Relaxed structures: amorphous Hf51Ti25Si12Ta12 oxide

A learned potential made each cell by melting and quenching, and DFT then relaxed it at 0 K.

A cell of the glass, with its volume free (Hf17O68Si4Ta4Ti8), relaxed in r2SCAN+rVV10:
101
Lattice="10.7577 0 0 0 10.7577 0 0 0 10.7577" pbc="T T T"
O 0.941 1.125 0.295
Hf 6.096 7.051 0.412
O 9.088 9.998 0.51
O 4.881 2.898 0.785
Ta 7.894 0.933 1.036
O 1.042 3.877 0.961
O 4.631 10.34 1.021
Hf 2.659 0.017 1.063
O 7.414 2.732 1.223
O 6.705 5.274 1.348
Ti 8.797 8.402 1.313
O 1.625 9.074 1.298
O 10.409 7.445 1.422
O 1.881 6.569 1.67
O 6.901 8.442 1.712
O 2.69 1.853 1.997
O 4.675 7.547 2.004
Hf 0.429 2.309 2.165
O 9.675 3.711 2.162
O 9.485 1.032 2.301
Hf 0.139 5.405 2.314
O 6.779 0.232 2.416
Ti 4.332 2.829 2.485
Hf 5.338 9.512 2.779
Hf 7.856 4.199 2.902
O 4.006 4.549 2.885
O 8.996 6.037 2.887
Ta 1.962 8.049 2.988
O 3.149 9.808 3.078
O 8.896 8.854 3.16
O 4.577 1.12 3.501
O 6.241 2.945 3.532
O 0.958 0.845 3.574
O 0.957 3.893 3.59
Hf 4.88 6.16 3.566
O 6.795 5.715 3.877
O 0.757 6.61 3.905
Hf 9.884 10.54 4.023
O 0.71 9.001 4.104
Hf 8.031 7.278 4.219
O 6.071 8.114 4.241
Ti 2.791 0.791 4.294
O 3.257 7.388 4.255
O 8.108 0.638 4.604
Ta 6.376 1.299 4.555
O 2.928 2.63 4.654
O 8.728 3.825 4.809
O 5.503 10.23 4.848
Si 1.727 3.67 5.022
Ti 0.071 7.552 5.365
O 9.372 8.82 5.513
O 4.792 5.801 5.575
O 9.33 6.244 5.561
O 2.169 5.042 5.723
O 10.415 0.374 5.836
Si 5.907 8.92 5.825
O 2.832 0.255 5.977
O 0.73 2.918 6.068
Si 8.659 4.778 6.108
Hf 3.094 6.695 6.24
O 6.178 1.782 6.323
O 7.143 7.694 6.276
O 7.104 4.938 6.501
O 1.303 7.652 6.588
O 4.676 8.207 6.625
O 6.836 9.901 6.888
Ti 10.601 1.658 6.981
Hf 5.96 6.283 7.235
Ti 8.526 9.028 7.16
O 8.776 2.009 7.389
O 9.267 4.662 7.662
Hf 2.984 0.522 8.02
Hf 6.992 0.97 8.013
O 4.03 6.066 8.007
O 9.1 7.638 8.029
O 0.876 0.501 8.181
O 5.014 0.288 8.321
O 8.832 10.422 8.347
O 3.003 2.241 8.817
O 0.028 2.86 8.819
O 6.902 2.759 9.024
Ti 8.926 3.08 9.001
O 6.726 5.866 9.117
Hf 8.898 6.086 9.256
O 2.335 4.801 9.43
Si 3.473 5.892 9.535
Hf 10.361 0.035 9.731
O 5.526 8.41 9.757
O 0.349 8.956 9.755
O 3.095 10.342 9.845
Hf 1.602 3.103 9.946
O 2.784 7.309 9.925
O 0.023 6.154 9.973
Ti 5.106 10.11 9.972
O 9.065 1.592 10.237
O 8.52 4.337 10.248
O 6.743 0.3 10.251
O 4.689 5.504 10.524
Hf 6.308 3.979 10.582
O 8.149 7.253 10.735
Ta 1.055 7.53 10.709

A cell of the glass, with its volume free (Hf16O66Si4Ta4Ti8), relaxed in r2SCAN+rVV10:
98
Lattice="10.7787 0 0 0 10.7787 0 0 0 10.7787" pbc="T T T"
Ta 3.902 4.212 0.009
O 3.159 6.019 0.045
Ti 0.511 0.465 0.122
O 8.024 5.418 0.054
O 8.583 8.178 0.464
O 0.711 6.902 0.697
Hf 8.026 0.473 0.839
Hf 7.425 3.579 0.8
O 5.522 4.369 0.811
Si 3.736 9.985 0.84
O 2.267 10.698 0.903
O 6.484 1.832 1.188
Ta 7.864 6.615 1.417
Ta 10.485 8.423 1.441
O 2.795 3.515 1.464
O 0.652 1.554 1.586
O 8.868 2.32 1.563
O 6.134 7.148 1.64
O 3.761 8.556 1.575
O 4.386 0.376 1.791
O 9.498 10.195 1.913
O 0.031 4.366 2.003
Hf 2.603 1.548 2.418
O 7.056 10.391 2.419
O 7.693 4.874 2.544
O 9.37 7.113 2.569
Ti 10.342 2.806 2.689
Ti 4.54 7.299 2.666
O 3.177 6.167 2.791
Hf 1.791 4.729 2.908
Hf 5.749 1.188 2.986
O 0.606 8.742 3.076
O 4.333 2.599 3.502
O 1.405 2.767 3.568
O 5.557 5.616 3.82
O 2.849 0.055 3.88
Hf 8.568 10.557 3.866
O 7.486 1.534 3.992
O 4.894 8.475 4.046
O 10.471 0.544 4.123
Si 7.1 5.09 4.082
O 0.522 5.943 4.181
O 9.687 3.159 4.357
O 8.36 8.791 4.556
Hf 1.176 9.941 4.65
Hf 9.634 7.295 4.678
O 6.696 3.737 4.891
O 2.587 4.562 4.893
O 8.127 6.024 4.859
O 5.458 0.418 4.971
Hf 4.579 4.168 4.984
Ti 4.252 9.76 5.066
O 2.637 8.883 5.596
Hf 10.369 1.896 5.737
O 10.705 8.814 5.818
Hf 6.824 1.864 5.903
Ta 1.067 5.367 5.914
O 8.674 0.705 6.04
O 1.349 0.764 6.073
O 4.876 5.638 6.381
O 5.018 2.821 6.532
O 10.379 6.493 6.538
O 0.383 3.756 6.663
O 2.277 6.441 6.775
O 4.692 9.268 6.887
O 8.131 2.824 7.223
Hf 3.043 8.103 7.533
O 6.589 0.701 7.664
O 2.383 2.781 7.736
Ti 1.903 0.662 7.844
O 10.441 1.57 7.802
Hf 10.727 8.2 7.788
O 3.744 0.666 7.987
Ti 5.406 5.866 8.018
O 1.63 9.62 8.004
Ti 4.071 2.562 8.194
O 7.122 5.155 8.192
O 9.337 9.694 8.203
Hf 8.59 0.833 8.338
Si 8.078 3.905 8.474
O 6.744 8.295 8.522
O 4.422 7.276 8.64
Hf 5.587 9.982 8.575
Hf 0.553 3.277 8.71
O 4.44 4.485 8.831
O 9.606 4.17 8.888
O 9.392 7.264 8.883
O 1.527 7.361 9.003
Ti 8.285 8.561 9.346
O 1.337 1.429 9.576
O 7.537 2.869 9.661
O 1.359 4.768 9.747
O 7.37 10.434 9.856
O 3.987 2.431 10.052
O 9.572 0.897 10.221
O 4.42 9.901 10.168
Si 1.648 6.309 10.254
O 0.216 9.396 10.673

A cell of the glass, with its volume free (Hf17O68Si4Ta4Ti8), relaxed in r2SCAN+rVV10:
101
Lattice="10.6466 0 0 0 10.6466 0 0 0 10.6466" pbc="T T T"
Si 8.957 3.179 0.074
O 1.636 6.169 0.268
Hf 5.488 9.96 0.278
O 9.533 8.116 0.366
O 1.594 1.016 0.643
O 4.053 0.788 0.843
O 7.707 3.823 0.926
O 1.724 9.176 0.937
Hf 2.832 4.672 1.138
O 9.838 2.388 1.186
O 3.952 6.362 1.233
Si 8.208 8.845 1.201
O 4.47 3.271 1.42
O 4.043 9.053 1.401
O 9.735 5.536 1.726
Ta 7.748 5.52 1.847
O 6.7 9.624 1.826
O 1.165 3.837 1.904
Ti 2.774 10.408 1.907
Ti 0.753 1.952 2.035
O 7.845 7.516 2.155
O 8.988 9.799 2.315
O 6.192 5.713 2.877
O 0.845 0.248 2.971
O 2.566 2.004 3.123
O 3.524 4.692 3.243
Ti 4.234 3.012 3.301
Hf 4.42 6.638 3.285
O 10.557 7.881 3.254
O 2.737 7.632 3.402
Hf 10.463 4.446 3.457
O 8.424 4.877 3.652
Hf 7.262 8.939 3.745
Ti 10.264 9.588 3.705
O 3.156 10.215 3.712
O 0.051 2.423 3.887
O 5.28 8.417 3.91
O 5.909 3.53 4.047
O 1.203 5.604 4.003
O 4.55 1.512 4.533
Ta 1.291 7.431 4.529
O 8.308 2.099 4.715
O 6.547 10.58 4.682
Hf 1.895 0.902 4.882
O 7.406 7.232 4.911
Hf 6.89 5.234 5.015
O 8.914 9.235 4.963
O 1.036 9.414 4.973
Hf 4.644 10.007 5.032
Hf 6.402 1.967 5.272
O 4.97 6.07 5.285
Si 9.714 2.403 5.435
O 10.265 3.978 5.584
O 10.642 6.727 5.993
O 10.632 1.134 6.054
O 2.482 7.338 6.155
O 3.151 0.062 6.315
O 2.281 2.558 6.285
Hf 8.832 7.567 6.33
O 6.347 3.825 6.521
O 8.326 5.53 6.591
O 4.802 8.831 6.776
O 5.732 1.214 6.993
Hf 4.261 6.968 7.006
O 9.005 2.607 7.102
O 10.248 8.773 7.335
O 3.95 4.482 7.49
Hf 9.925 4.566 7.559
O 1.323 5.054 7.719
Hf 1.129 7.236 7.742
Si 5.535 4.305 7.849
Ta 2.392 3.334 7.946
Ti 3.996 0.009 8.01
O 8.471 0.082 8.013
O 7.75 7.957 8.039
Ta 10.144 1.188 8.108
O 5.844 5.921 8.175
O 1.262 0.419 8.256
O 0.508 2.857 8.427
Hf 6.907 1.297 8.641
O 9.976 6.49 8.59
O 3.033 7.071 8.646
O 3.604 1.739 8.696
O 5.633 10.327 8.863
O 5.848 3.257 9.037
Hf 9.312 8.976 9.072
Ti 6.669 7.226 9.39
O 3.192 9.716 9.413
O 8.636 2.134 9.523
O 0.875 8.382 9.453
O 10.138 0.034 9.85
O 9.681 4.417 9.898
O 3.057 3.7 10.014
O 5.168 7.964 10.043
Ti 1.326 10.271 9.976
O 7.515 9.105 10.316
O 6.183 1.341 10.549
Ti 4.522 2.314 10.463
O 7.544 6.237 10.588
Hf 10.343 6.293 10.617
Hf 3.043 7.8 10.619

A cell of the glass, with its volume free (Hf17O68Si4Ta4Ti8), relaxed in r2SCAN+rVV10:
101
Lattice="11.1561 0 0 0 11.1561 0 0 0 11.1561" pbc="T T T"
O 10.475 4.084 0.012
O 7.169 10.822 0.032
O 1.678 0.323 0.146
O 8.133 2.279 0.062
O 8.957 8.81 0.062
O 5.095 5.179 0.27
O 4.602 0.327 0.439
Hf 3.023 1.781 0.556
Ta 4.223 6.909 0.588
O 0.963 8.954 0.583
Hf 10.143 2.18 0.653
Hf 0.836 5.276 0.814
Ti 10.431 8.053 0.769
O 5.046 2.795 0.888
Hf 6.43 1.241 1.232
O 1.847 3.368 1.184
O 2.667 6.058 1.222
O 10.427 6.458 1.687
O 3.714 8.34 1.78
Hf 0.92 10.455 1.871
O 0.114 1.09 2.039
Hf 5.742 4.385 2.146
O 5.892 6.57 2.123
O 10.392 9.302 2.34
O 7.029 2.841 2.506
O 9.67 2.847 2.512
O 3.171 1.718 2.635
O 5.958 0.231 2.755
O 0.895 5.022 2.962
O 2.541 10.334 2.974
Hf 2.309 3.511 3.197
O 4.225 4.361 3.36
O 9.054 0.274 3.504
Ti 7.019 6.878 3.549
O 8.852 7.283 3.528
O 1.132 7.889 3.515
Ta 2.937 8.433 3.535
O 7.132 5.047 3.729
Hf 10.759 6.433 3.698
Hf 4.245 0.433 3.782
O 7.02 8.967 3.792
Ti 10.589 1.259 3.861
Hf 8.967 9.491 3.856
Hf 8.429 3.422 3.973
O 3.631 6.772 4.06
O 4.585 9.468 4.23
O 0.902 2.651 4.354
O 5.174 2.015 4.58
O 9.872 4.795 4.611
O 0.37 11.094 4.704
Si 5.893 8.886 5
O 5.931 7.221 5.115
O 9.669 2.234 5.152
O 2.47 4.377 5.18
O 3.104 0.422 5.428
Ta 4.013 5.422 5.355
O 0.485 6.293 5.61
O 2.562 8.912 5.567
Hf 0.425 4.13 5.707
O 9.249 9.01 5.691
O 7.441 2.894 5.832
Si 5.812 2.627 5.905
Ti 1.748 10.663 6.026
O 5.173 4.119 6.139
O 6.157 9.754 6.305
Ti 1.427 7.673 6.407
O 8.301 0.122 6.577
O 3.26 6.398 6.733
O 0.394 9.119 6.672
O 5.642 1.457 7.034
Hf 9.051 1.982 7.116
O 10.715 3.165 7.21
Hf 9.729 9.899 7.426
Ti 6.631 0.007 7.469
O 1.353 4.609 7.614
O 1.855 0.115 7.748
O 10.411 0.596 7.86
O 1.43 7.234 8.193
Ti 2.564 5.627 8.607
O 7.697 1.361 8.661
O 4.186 4.862 8.77
O 5.607 10.496 8.846
O 9.028 3.418 8.903
O 8.397 9.891 8.942
Hf 11.149 3.88 9.124
O 0.067 9.529 9.171
Hf 0.725 0.257 9.332
Si 7.807 2.64 9.65
O 6.43 3.435 9.574
O 0.3 2.147 9.944
O 3.494 2.509 9.947
Hf 1.562 8.301 9.89
O 3.098 9.69 9.904
O 1.581 4.852 10.032
Ti 4.755 3.796 10.092
O 3.208 7.012 10.062
Ta 4.857 9.992 10.422
Si 8.584 10.273 10.538
O 0.218 6.932 10.669
O 9.825 0.195 10.855
O 5.413 8.284 10.903

A cell of the glass, with its volume free (Hf17O70Si4Ta4Ti9), relaxed in r2SCAN+rVV10:
104
Lattice="10.9346 0 0 0 10.9346 0 0 0 10.9346" pbc="T T T"
Ti 2.449 4.465 0.129
Hf 8.408 1.46 0.164
Ti 5.322 2.005 0.428
O 0.25 7.716 0.446
O 4.254 8.672 0.378
O 4.493 0.258 0.536
O 7.029 8.158 0.509
O 7.646 10.531 0.614
O 0.748 4.985 0.665
O 5.092 6.263 0.659
Ti 0.5 1.969 0.79
O 7.034 2.723 1.152
Hf 3.006 10.162 1.337
Si 6.391 6.881 1.369
O 3.402 4.081 1.542
O 9.93 9.625 1.519
O 7.413 5.673 1.617
O 1.484 0.554 1.779
O 9.698 1.237 1.793
Hf 7.887 9.234 2.11
Ti 0.019 7.884 2.192
O 1.059 3.022 2.319
O 9.372 4.19 2.304
O 4.769 1.764 2.47
Ta 7.339 4.126 2.734
O 6.193 7.74 2.74
Ta 0.145 4.554 2.788
O 0.718 6.37 2.892
O 1.135 9.181 2.923
Hf 10.788 0.035 2.964
O 6.501 10.37 3.032
O 5.555 4.278 3.099
O 9.282 7.847 3.17
O 3.706 9.721 3.208
Hf 3.713 3.395 3.427
Ti 5.806 1.064 3.802
O 7.387 2.054 3.892
O 9.204 10.335 4.21
O 10.505 1.737 4.271
O 7.842 4.94 4.349
O 2.877 5.017 4.278
Hf 5.424 8.863 4.29
O 2.366 2.253 4.402
O 0.091 4.36 4.671
O 3.758 7.716 4.728
O 1.132 0.043 4.829
O 7.377 8.502 4.821
Hf 2.347 9.352 4.765
Ti 9.058 8.609 4.923
O 4.935 2.489 4.982
Si 1.047 1.683 5.057
O 5.2 10.772 5.109
O 1.289 7.739 5.329
Hf 8.725 1.406 5.366
Ta 2.597 6.358 5.519
O 5.646 5.816 5.95
O 8.997 3.235 6.142
Hf 7.453 4.946 6.273
O 7.432 0.224 6.491
O 0.785 2.411 6.505
Ta 10.691 4.228 6.536
O 5.482 8.582 6.456
Si 5.022 2.779 6.589
O 3.055 9.967 6.563
O 9.93 0.647 6.816
O 1.292 5.446 6.767
O 9.427 5.67 6.772
O 9.28 8.541 6.777
O 6.475 3.37 6.94
O 3.764 3.651 7.154
O 3.488 6.487 7.222
Hf 5.471 10.529 7.178
Ti 5.44 6.986 7.316
O 4.772 1.455 7.504
O 7.244 6.541 7.707
Hf 8.752 10.259 7.912
Hf 10.919 1.402 8.439
O 10.578 3.518 8.411
Hf 9.108 7.013 8.4
O 2.091 1.254 8.503
Ti 1.946 6.359 8.525
O 1.941 8.109 8.502
Hf 2.415 10.069 8.466
O 0.275 10.232 8.469
O 6.866 9.844 8.626
Ti 3.165 2.804 8.695
O 0.092 6.264 8.885
O 4.391 10.185 8.942
O 8.922 0.943 9.146
O 2.263 4.404 9.063
O 5.07 7.435 9.186
O 9.258 8.78 9.401
O 8.714 5.703 9.859
O 4.337 2.958 10.129
Hf 10.325 4.698 10.086
O 6.387 1.156 10.206
O 2.875 6.37 10.35
Hf 5.882 9.924 10.389
O 10.92 0.646 10.512
Hf 10.861 9.505 10.461
Si 4.262 7.205 10.556
O 1.955 9.783 10.581
O 1.772 2.688 10.673
O 9.858 2.923 10.876

A cell of the glass, with its volume free (Hf17O68Si4Ta4Ti8), relaxed in r2SCAN+rVV10:
101
Lattice="10.7573 0 0 0 10.7573 0 0 0 10.7573" pbc="T T T"
O 5.617 8.744 0.396
O 0.508 0.04 0.486
O 4.528 3.77 0.529
O 7.769 7.084 0.496
Hf 8.454 2.85 0.613
O 2.846 6.665 0.632
O 2.65 9.242 0.723
Hf 9.47 9.759 0.878
Ti 6.11 10.612 0.906
O 2.537 1.527 0.965
Hf 9.729 6.524 0.969
Ti 4.255 5.592 1.073
O 0.087 3.086 1.195
O 8.97 4.739 1.334
O 6.902 1.604 1.407
Ti 6.599 7.817 1.935
O 7.473 9.715 1.858
O 4.682 0.302 1.969
O 5.441 6.379 2.126
Hf 0.864 1.173 2.229
Hf 3.799 2.673 2.21
O 9.769 8.177 2.264
O 9.745 0.149 2.585
O 3.244 4.682 2.618
Hf 3.545 9.439 2.599
O 0.073 5.938 2.725
O 8.224 3.008 2.795
Si 6.894 2.095 2.966
O 1.586 10.199 2.989
Hf 10.013 4.033 3.148
O 5.484 2.792 3.24
O 7.68 7.367 3.343
O 5.394 8.655 3.259
O 2.378 2.046 3.472
O 2.571 7.8 3.475
O 10.624 2.204 3.7
O 7.261 0.858 3.947
Hf 2.209 5.824 4.009
Hf 9.643 7.104 4.046
Ti 8.904 10.569 4.202
O 0.982 4.305 4.503
O 8.939 5.098 4.489
O 3.398 10.121 4.583
Hf 1.447 9.134 4.749
Hf 6.455 8.024 4.927
O 10.091 9.038 4.885
O 0.75 6.993 5.081
Hf 1.239 2.354 5.268
O 5.352 0.933 5.54
O 9.215 0.941 5.461
O 5.965 6.133 5.54
O 7.75 9.532 5.519
O 7.165 3.335 5.63
O 8.339 7.046 5.75
Si 4.462 10.393 5.776
O 1.196 0.264 5.857
O 3.096 6.184 5.873
Hf 7.249 1.363 6.037
O 5.155 8.961 6.015
Ta 7.654 5.06 6.121
O 2.873 2.773 6.215
O 2.017 8.727 6.645
Ta 9.03 8.592 6.945
O 0.29 2.721 7.14
Ti 4.758 6.088 7.118
Ta 1.449 6.713 7.063
O 3.725 10.712 7.238
O 9.066 4.578 7.305
O 10.464 7.457 7.446
O 1.298 4.961 7.539
Ti 1.873 10.462 7.506
O 6.609 0.285 7.662
O 6.423 5.078 7.728
O 8.525 2.061 7.803
O 9.553 10.155 7.813
Si 9.702 3.195 7.915
Hf 2.482 3.313 8.065
O 7.726 7.962 8.072
O 3.914 4.831 8.177
O 5.092 7.423 8.189
Ti 4.96 0.708 8.683
O 1.928 1.206 8.696
O 4.506 2.453 8.675
O 2.279 7.093 8.734
Hf 8.178 0.347 9.019
O 1.66 9.523 9.154
Hf 5.512 4.125 9.443
O 9.998 3.405 9.55
Hf 6.524 7.678 9.686
O 3.997 10.696 9.935
O 6.344 0.659 10
O 7.245 3.444 10.006
O 1.905 3.568 9.995
O 8.121 9.407 10.11
O 5.47 5.964 10.306
Ti 2.178 0.283 10.365
Ta 1.795 7.916 10.358
Si 0.481 3.948 10.548
O 0.353 5.566 10.627
O 9.034 1.03 10.694
O 10.688 8.128 10.704
